Relaxed surfaces of Ge2Fe (I4/mcm)

Miller indices refer to the conventional cell with roughly a = 5.8 Å, c = 4.9 Å. A slab's termination, or an adsorbate's site, needn't be the most stable one. Unless it was free, the lattice is the bulk crystal's, which may come from another functional.

A (110) slab (8 Fe and 16 Ge atoms, net moment 0.4 μB), relaxed in PBEsol with the first 9 atoms held:
24
Lattice="4.7842 0 0 -2.303 4.1934 0 0 0 29.2867" pbc="T T F"
Ge -0.531 3.145 12.465
Fe 0.62 1.048 13.232
Fe 1.861 3.145 13.232
Ge 3.012 1.048 14
Ge 0.577 2.489 15.287
Ge -1.64 3.801 15.287
Ge 3.012 1.048 16.573
Fe 0.62 1.048 17.341
Fe 1.861 3.145 17.341
Ge 0.644 2.45 7.022
Ge -1.706 3.84 7.022
Ge 3.012 1.048 8.319
Fe 0.62 1.048 9.172
Fe 1.861 3.145 9.172
Ge -0.531 3.145 9.837
Ge 4.118 0.394 11.18
Ge 1.907 1.702 11.18
Ge -0.531 3.145 18.217
Ge 4.116 0.395 19.388
Ge 1.909 1.701 19.388
Ge -0.531 3.145 20.981
Fe 0.62 1.048 21.364
Fe 1.861 3.145 21.364
Ge 3.012 1.048 22.177

A (110) slab (16 Fe and 32 Ge atoms), relaxed in PBEsol:
48
Lattice="4.7842 0 0 -0.1782 8.3868 0 0 0 30.5731" pbc="T T F"
Ge 1.577 6.659 7.108
Ge 4.091 8.018 7.108
Ge 1.792 1.064 8.377
Ge 4.055 5.226 8.377
Fe 4.172 1.03 9.135
Fe 1.675 5.261 9.135
Fe 2.923 3.145 9.203
Fe 0.442 7.338 9.262
Ge 0.531 3.145 9.643
Ge 2.834 7.338 9.849
Ge 0.668 0.413 11.195
Ge 2.88 1.718 11.178
Ge 2.966 4.572 11.178
Ge 0.394 5.877 11.195
Ge 0.531 3.145 12.364
Ge 2.834 7.338 12.456
Fe 4.161 1.043 13.23
Fe 2.923 3.145 13.228
Fe 1.685 5.247 13.23
Fe 0.442 7.338 13.256
Ge 1.765 1.06 13.998
Ge 4.081 5.23 13.998
Ge 4.209 2.487 15.273
Ge 1.637 3.803 15.273
Ge 1.728 6.681 15.3
Ge 3.941 7.996 15.3
Ge 1.778 1.037 16.574
Ge 4.068 5.253 16.574
Fe 4.166 1.053 17.342
Fe 2.923 3.145 17.317
Fe 1.68 5.237 17.342
Fe 0.442 7.338 17.344
Ge 0.531 3.145 18.116
Ge 2.834 7.338 18.21
Ge 0.663 0.379 19.394
Ge 2.875 1.684 19.377
Ge 2.971 4.606 19.377
Ge 0.399 5.912 19.394
Ge 0.531 3.145 20.723
Ge 2.834 7.338 20.931
Fe 2.923 3.145 21.312
Fe 4.156 1.067 21.438
Fe 1.691 5.223 21.438
Fe 0.442 7.338 21.37
Ge 1.751 1.033 22.194
Ge 4.096 5.257 22.194
Ge 4.058 2.464 23.466
Ge 1.788 3.826 23.466

A (101) slab (12 Fe and 24 Ge atoms), relaxed in PBEsol:
36
Lattice="4.7842 0 0 2.303 9.2248 0 0 0 24.1757" pbc="T T F"
Ge 2.961 2.887 7.133
Ge 6.504 7.499 7.133
Fe 5.356 3.141 7.521
Fe 4.115 7.754 7.521
Ge 0.716 0.749 7.596
Ge 4.259 5.362 7.596
Ge 3.131 0.171 8.808
Ge 1.891 4.784 8.808
Fe 1.845 2.23 9.332
Fe 5.388 6.842 9.332
Ge 4.236 2.91 9.656
Ge 2.995 7.523 9.656
Ge 0.697 0.582 10.776
Ge 4.241 5.194 10.776
Fe 3.104 1.272 11.157
Fe 1.863 5.884 11.157
Ge 1.814 3.415 11.487
Ge 5.358 8.027 11.487
Ge 4.389 2.797 12.689
Ge 3.148 7.41 12.689
Fe 4.34 0.328 13.018
Fe 3.099 4.94 13.018
Ge 1.962 1.018 13.4
Ge 5.506 5.63 13.4
Ge 1.967 3.302 14.52
Ge 5.511 7.914 14.52
Fe 4.358 3.982 14.843
Fe 3.118 8.595 14.843
Ge 4.312 1.429 15.368
Ge 3.072 6.041 15.368
Ge 1.944 0.851 16.579
Ge 5.487 5.463 16.579
Fe 0.847 3.071 16.655
Fe 4.391 7.683 16.655
Ge 3.242 3.325 17.042
Ge 2.001 7.938 17.042

A (112) slab (12 Fe and 24 Ge atoms), relaxed in PBEsol:
36
Lattice="4.7842 0 0 0 8.2166 0 0 0 26.7202" pbc="T T F"
Ge 0.642 0.189 7
Fe 3.063 8.196 7.245
Ge 3.892 6.035 7.795
Ge 3.036 2.117 8.352
Fe 4.092 4.133 9.17
Ge 1.683 4.793 9.151
Ge 1.763 7.408 9.187
Fe 4.186 8.205 9.249
Ge 0.694 2.098 9.645
Ge 4.131 6.144 10.618
Ge 3.014 0.798 11.235
Ge 2.994 3.342 11.216
Fe 0.637 0.003 11.298
Fe 0.609 4.111 11.296
Ge 1.906 6.152 11.908
Ge 0.567 2.059 12.67
Fe 1.876 0.006 13.355
Fe 1.846 4.105 13.364
Ge 4.242 4.87 13.353
Ge 4.264 7.457 13.367
Ge 3.155 2.052 14.05
Ge 1.816 6.175 14.812
Fe 3.113 0 15.424
Fe 3.085 4.108 15.422
Ge 0.728 0.769 15.504
Ge 0.709 3.313 15.485
Ge 4.375 6.184 16.102
Ge 3.027 2.014 17.074
Fe 4.32 4.123 17.471
Ge 1.959 4.92 17.533
Ge 2.039 7.535 17.568
Fe 4.415 8.195 17.55
Ge 0.686 1.994 18.367
Ge 4.615 6.293 18.924
Fe 0.659 4.132 19.474
Ge 3.08 3.924 19.721

A (312) slab (16 Fe and 32 Ge atoms), relaxed in PBEsol:
48
Lattice="4.7842 0 0 -0.1782 11.741 0 0 0 25.8785" pbc="T T F"
Fe 0.359 11.101 7.298
Ge 2.718 11.409 7.438
Ge 0.223 1.657 7.583
Ge 1.729 7.183 7.952
Ge 4.063 9.052 8.019
Fe 1.658 9.52 8.612
Fe 4.187 3.596 8.659
Ge 1.775 4.053 8.869
Ge 4.204 6.042 8.899
Ge 2.896 1.594 9.332
Ge 0.38 11.403 9.644
Fe 2.942 8.005 10.021
Fe 0.583 2.107 10.069
Ge 0.548 8.49 10.533
Ge 2.951 10.485 10.463
Ge 1.757 5.941 10.765
Ge 4.111 4.049 11.012
Fe 4.166 6.499 11.439
Fe 1.861 0.62 11.508
Ge 1.904 3.108 11.905
Ge 4.231 1.163 12.03
Ge 0.538 10.309 12.428
Ge 2.878 8.404 12.478
Fe 0.625 5.015 12.908
Fe 2.918 10.858 12.97
Ge 0.666 7.469 13.401
Ge 3.006 5.564 13.451
Ge 4.275 2.969 13.848
Ge 1.818 1.024 13.974
Fe 1.86 3.512 14.371
Fe 4.162 9.374 14.439
Ge 4.395 0.083 14.866
Ge 1.786 9.932 15.114
Ge 2.995 7.383 15.345
Ge 0.592 5.388 15.415
Fe 3.138 2.025 15.81
Fe 0.602 7.868 15.857
Ge 3.163 4.47 16.234
Ge 0.825 2.538 16.546
Ge 1.946 0.079 17.009
Ge 4.124 9.831 16.979
Fe 4.319 0.536 17.219
Fe 1.886 6.353 17.266
Ge 4.265 6.822 17.859
Ge 1.814 8.69 17.927
Ge 3.499 2.475 18.295
Ge 0.826 4.464 18.44
Fe 3.185 4.772 18.581
